Relaxed point defects in CuHgInTe3 (Cm)

Each is one defect in a periodic cell, named by the atoms that it adds and removes. Nearby atoms may have rearranged, and its site needn't be the most stable one. Unless it was free, the lattice is the bulk crystal's, which may come from another functional.

Hg in place of one Cu atom (Cu15Hg17In16Te48, charge +1), relaxed in r2SCAN+rVV10:
96
Lattice="5.4023 8.9029 -11.4222 -5.4023 8.9029 11.4222 12.1031 8.9029 5.72" pbc="T T T"
Te 8.886 11.146 -7.958
In 6.113 11.148 -7.687
Te 5.217 8.903 -6.224
Te 5.227 13.376 -6.195
Te 12.614 15.572 -6.234
Cu 10.106 11.128 -5.701
Hg 17.405 17.809 -5.62
Te 2.167 6.674 -4.572
Te 2.163 11.131 -4.573
Te 9.57 13.354 -4.569
Hg 6.869 8.903 -3.852
Hg 6.879 13.355 -3.842
Hg 14.136 15.563 -3.822
Te 6.168 6.681 -2.255
Te 6.167 11.127 -2.258
Te 13.547 13.327 -2.226
Te 6.198 15.581 -2.245
Te 13.571 17.806 -2.239
In 3.38 6.695 -2.071
In 3.379 11.116 -2.073
In 10.755 13.357 -2.06
In 3.412 15.524 -2.091
In 10.768 17.806 -2.063
Te 2.536 4.47 -0.52
Te 2.516 8.906 -0.526
Te 9.901 11.131 -0.528
Te 2.536 13.339 -0.52
Te 9.931 15.585 -0.512
Te 2.717 17.809 -0.543
Te 9.927 20.028 -0.518
Cu 7.381 6.679 0.003
Cu 7.379 11.127 0.001
Cu 14.798 13.353 0.011
Cu 7.409 15.58 0.014
Cu 14.795 17.806 0.014
Cu 7.406 20.031 0.012
Te 6.825 8.903 1.133
Te 6.865 13.354 1.144
Te -0.555 6.717 1.171
Te -0.552 11.091 1.17
Te 6.895 17.806 1.162
Hg 4.126 8.905 1.847
Hg 11.567 11.234 1.793
Hg 11.568 15.6 1.843
Hg 11.563 20.011 1.84
Hg 4.166 4.47 1.85
Hg 4.165 13.336 1.85
Hg 4.227 17.806 1.94
Te 10.775 8.901 3.247
Te 3.464 6.681 3.46
Te 3.466 11.126 3.463
Te 10.867 13.378 3.459
Te 3.482 15.562 3.463
Te 10.885 17.805 3.468
Te 10.865 22.234 3.455
In 7.998 8.903 3.642
In 8.073 13.369 3.644
In 8.072 22.245 3.648
In 0.678 6.685 3.665
In 0.679 11.125 3.666
In 0.709 15.562 3.733
In 8.099 17.806 3.668
Te -0.177 8.905 5.211
Te 7.216 11.14 5.188
Te -0.177 13.336 5.228
Te 7.223 15.582 5.199
Te 7.228 20.029 5.204
Cu 4.687 6.678 5.714
Cu 4.691 11.128 5.715
Cu 12.114 13.461 5.69
Cu 4.7 15.579 5.72
Cu 12.101 17.806 5.718
Cu 12.112 22.152 5.685
Te -3.233 6.679 6.852
Te 4.165 8.903 6.855
Te -3.235 11.127 6.851
Te 4.167 13.353 6.854
Te 4.163 17.805 6.854
Te 11.488 11.366 6.995
Te 11.491 24.248 6.991
Hg 1.462 8.906 7.569
Hg 8.729 11.149 7.603
Hg 1.476 13.359 7.578
Hg 8.837 15.593 7.57
Hg 8.841 20.021 7.575
Te 0.794 11.135 9.174
Te 8.145 13.386 9.197
Te 8.157 17.805 9.191
In -1.991 11.19 9.329
In 5.353 13.355 9.362
In 5.366 17.809 9.361
Te 4.499 15.581 10.892
Cu 9.397 13.356 11.434
Cu 9.398 17.806 11.432
Te 1.464 13.354 12.568
Hg 6.166 15.474 13.211

Cu in place of one Hg atom (Cu17Hg15In16Te48, charge -1), relaxed in r2SCAN+rVV10:
96
Lattice="5.4023 8.9029 -11.4222 -5.4023 8.9029 11.4222 12.1031 8.9029 5.72" pbc="T T T"
In 6.173 11.112 -7.785
Te 5.237 8.899 -6.248
Te 5.249 13.334 -6.249
Te 12.64 15.577 -6.227
Cu 2.705 8.901 -5.713
Cu 2.714 13.353 -5.707
Te 2.17 6.675 -4.562
Te 2.166 11.125 -4.565
Te 9.574 13.324 -4.596
Hg 6.866 8.899 -3.873
Hg 6.869 13.366 -3.866
Hg 14.288 15.576 -3.854
Te 6.179 6.677 -2.251
Te 6.177 11.125 -2.257
Te 13.57 13.353 -2.236
Te 6.175 15.574 -2.246
Te 13.568 17.804 -2.246
In 3.383 6.66 -2.054
In 3.381 11.137 -2.059
In 10.767 13.367 -2.072
In 3.374 15.636 -2.011
In 10.773 17.807 -2.049
Te 2.548 4.442 -0.505
Te 2.529 8.9 -0.523
Te 9.933 11.128 -0.521
Te 2.544 13.359 -0.513
Te 9.888 15.587 -0.514
Te 9.889 20.024 -0.511
Te 2.669 17.803 -0.331
Cu 0.013 4.445 0.002
Cu 7.402 11.127 0.007
Cu 0.009 13.356 0.001
Cu 7.348 15.634 0.047
Cu 0.109 17.802 0.001
Cu 7.348 19.975 0.052
Te -0.51 2.212 1.149
Te -0.538 6.673 1.144
Te -0.534 11.128 1.144
Te 6.865 13.359 1.147
Te -0.515 15.587 1.148
Te 6.883 8.9 1.165
Te 6.621 17.804 1.2
Hg 11.578 11.124 1.849
Hg 11.554 15.58 1.836
Cu 4.121 17.795 1.834
Hg 11.552 20.028 1.839
Hg 4.15 4.339 1.923
Hg 4.165 8.899 1.861
Hg 4.151 13.448 1.901
Te 3.54 15.777 3.327
Te 3.538 19.811 3.335
Te 3.482 6.651 3.443
Te 3.489 11.149 3.444
Te 10.848 17.803 3.45
Te 10.92 8.903 3.48
Te 10.883 13.353 3.461
Te 10.881 22.256 3.461
In 0.69 6.67 3.645
In 0.696 11.132 3.644
In 8.086 13.36 3.644
In 0.772 15.59 3.634
In 8.038 17.803 3.564
In 8.084 22.249 3.645
In 8.12 8.901 3.664
Te -0.161 8.902 5.186
Te 7.245 11.129 5.2
Te -0.153 13.369 5.172
Te 7.235 15.587 5.18
Te 7.241 20.02 5.183
Cu 4.683 15.593 5.624
Cu 4.691 20.009 5.628
Cu 4.7 6.672 5.711
Cu -2.693 8.901 5.716
Cu 4.705 11.132 5.713
Cu -2.687 13.351 5.718
Cu 12.092 17.804 5.71
Te 4.168 13.378 6.828
Te 4.175 17.8 6.839
Te -3.208 6.676 6.879
Te 4.171 8.901 6.859
Te -3.207 11.123 6.883
Hg 1.461 8.903 7.573
Hg 8.891 11.129 7.572
Hg 1.464 13.34 7.558
Hg 8.848 15.577 7.552
Hg 8.852 20.035 7.554
Te 0.773 11.131 9.177
Te 8.166 13.352 9.183
Te 8.18 17.806 9.176
In 5.364 13.34 9.35
In 5.381 17.803 9.347
In -2.027 11.069 9.416
Te 4.535 15.577 10.906
Cu 2.002 15.576 11.433
Te 1.457 13.345 12.574
Hg 6.178 15.584 13.275

One Cu vacancy (Cu15Hg16In16Te48, charge -1), relaxed in r2SCAN+rVV10:
95
Lattice="5.4023 8.9029 -11.4222 -5.4023 8.9029 11.4222 12.1031 8.9029 5.72" pbc="T T T"
Te 8.865 11.111 -7.97
In 6.056 11.149 -7.836
Te 5.239 8.903 -6.262
Te 5.23 13.354 -6.232
Te 12.648 15.588 -6.221
Cu 2.706 8.902 -5.724
Cu 10.098 11.128 -5.713
Cu 10.114 15.578 -5.707
Te 2.173 6.68 -4.57
Te 2.168 11.124 -4.572
Te 9.57 13.352 -4.558
Hg 6.848 8.903 -3.895
Hg 6.858 13.356 -3.859
Hg 14.379 15.556 -3.879
Te 6.187 6.686 -2.252
Te 6.181 11.12 -2.254
Te 13.583 13.363 -2.255
Te 6.168 15.579 -2.253
Te 13.6 17.802 -2.277
In 3.392 6.666 -2.066
In 3.387 11.142 -2.068
In 10.791 13.352 -2.052
In 10.817 17.804 -2.068
In 3.37 15.641 -2.037
Te 2.529 4.445 -0.529
Te 2.533 8.903 -0.527
Te 9.948 11.127 -0.501
Te 2.528 13.361 -0.529
Te 9.932 15.587 -0.519
Te 2.391 17.809 -0.523
Te 9.928 20.024 -0.524
Cu -0.004 4.432 0.02
Cu 7.413 11.128 0.005
Cu -0.005 13.371 0.02
Cu 14.802 13.35 0.01
Cu 7.397 15.582 0.004
Te -0.465 2.144 1.069
Te -0.529 6.676 1.14
Te -0.527 11.127 1.141
Te -0.468 15.657 1.069
Te 6.84 17.805 1.148
Te 6.872 8.901 1.15
Te 6.873 13.353 1.153
Hg 4.155 4.433 1.848
Hg 4.155 13.373 1.847
Hg 4.088 17.805 1.756
Hg 4.169 8.904 1.851
Hg 11.546 11.027 1.916
Hg 11.566 15.567 1.855
Hg 11.56 20.045 1.852
Te 3.476 6.672 3.457
Te 3.481 11.134 3.46
Te 10.889 13.345 3.462
Te 3.463 15.596 3.452
Te 10.869 17.805 3.456
Te 10.888 22.267 3.461
In 0.681 6.676 3.646
In 8.135 8.901 3.634
Te 10.917 8.903 3.622
In 0.685 11.131 3.646
In 0.654 15.562 3.585
In 8.072 17.806 3.64
In 8.098 13.339 3.657
In 8.097 22.27 3.657
Te -0.172 8.904 5.189
Te 7.248 11.117 5.202
Te -0.171 13.355 5.188
Te 7.23 15.575 5.186
Te 7.231 20.035 5.189
Cu 4.715 11.128 5.718
Cu 4.695 15.58 5.708
Cu 12.102 17.805 5.716
Te -3.244 6.676 6.87
Te 4.172 8.901 6.861
Te -3.247 11.127 6.87
Te 4.169 13.354 6.863
Te 4.17 17.805 6.861
Hg 8.979 11.141 7.542
Hg 1.464 8.902 7.562
Hg 1.456 13.355 7.562
Hg 8.865 15.573 7.56
Hg 8.868 20.034 7.559
Te 0.765 11.13 9.165
Te 8.183 13.338 9.164
Te 8.177 17.804 9.168
In -2.031 11.071 9.383
In 5.391 13.355 9.368
In 5.384 17.805 9.365
Te 4.548 15.58 10.921
Cu 1.992 11.125 11.424
Cu 9.397 13.357 11.431
Cu 2.014 15.578 11.43
Cu 9.397 17.805 11.434
Te 1.47 13.352 12.575
Hg 6.146 15.681 13.338
